Relaxed surfaces of Zr2CuSb3 (P-4m2)

Miller indices refer to the conventional cell with roughly a = 3.9 Å, c = 8.7 Å. A slab's termination, or an adsorbate's site, needn't be the most stable one. Unless it was free, the lattice is the bulk crystal's, which may come from another functional.

A (001) slab with H added as an adsorbate (Cu2HSb6Zr4), relaxed in RPBE with the first 8 atoms held:
13
Lattice="3.9677 3.9677 0 -3.9677 3.9677 0 0 0 21.5834" pbc="T T F"
Sb 0 1.984 6.374
Sb 0 5.952 6.374
Zr -1.984 3.968 7.249
Zr 1.984 3.968 7.249
Cu 0 0 9.542
Sb -1.984 1.984 9.542
Sb 1.984 1.984 9.542
Cu 0 3.968 9.542
H 0 0 11.18
Zr 0 1.887 11.916
Zr 0 6.049 11.916
Sb -1.843 3.968 12.926
Sb 1.843 3.968 12.926

A (001) slab with H added as an adsorbate (Cu2HSb6Zr4), relaxed in RPBE with the first 8 atoms held:
13
Lattice="3.9677 3.9677 0 -3.9677 3.9677 0 0 0 21.5834" pbc="T T F"
Sb 0 1.984 6.374
Sb 0 5.952 6.374
Zr -1.984 3.968 7.249
Zr 1.984 3.968 7.249
Cu 0 0 9.542
Sb -1.984 1.984 9.542
Sb 1.984 1.984 9.542
Cu 0 3.968 9.542
Zr 0 1.984 11.818
Zr 0 5.952 11.818
Sb 1.984 3.968 12.691
Sb -1.984 3.968 12.863
H -1.984 3.968 14.59

A (001) slab with OH added as an adsorbate (Cu2HOSb6Zr4), relaxed in RPBE with the first 8 atoms held:
14
Lattice="3.9677 3.9677 0 -3.9677 3.9677 0 0 0 21.5834" pbc="T T F"
Sb 0 1.984 6.374
Sb 0 5.952 6.374
Zr -1.984 3.968 7.249
Zr 1.984 3.968 7.249
Cu 0 0 9.542
Sb -1.984 1.984 9.542
Sb 1.984 1.984 9.542
Cu 0 3.968 9.542
Zr -0.01 5.951 11.857
Zr -0.027 1.983 12.106
Sb -1.999 3.972 12.604
Sb 1.968 3.962 12.603
O 0.032 1.979 14.141
H -0.698 1.997 14.776

A (001) slab with OH added as an adsorbate (Cu2HOSb6Zr4), relaxed in RPBE with the first 8 atoms held:
14
Lattice="3.9677 3.9677 0 -3.9677 3.9677 0 0 0 21.5834" pbc="T T F"
Sb 0 1.984 6.374
Sb 0 5.952 6.374
Zr -1.984 3.968 7.249
Zr 1.984 3.968 7.249
Cu 0 0 9.542
Sb -1.984 1.984 9.542
Sb 1.984 1.984 9.542
Cu 0 3.968 9.542
Zr 0.004 1.982 11.827
Zr 0.004 5.954 11.827
Sb 1.987 3.968 12.7
Sb -1.98 3.968 12.773
O -2.181 3.968 14.812
H -1.301 3.968 15.23
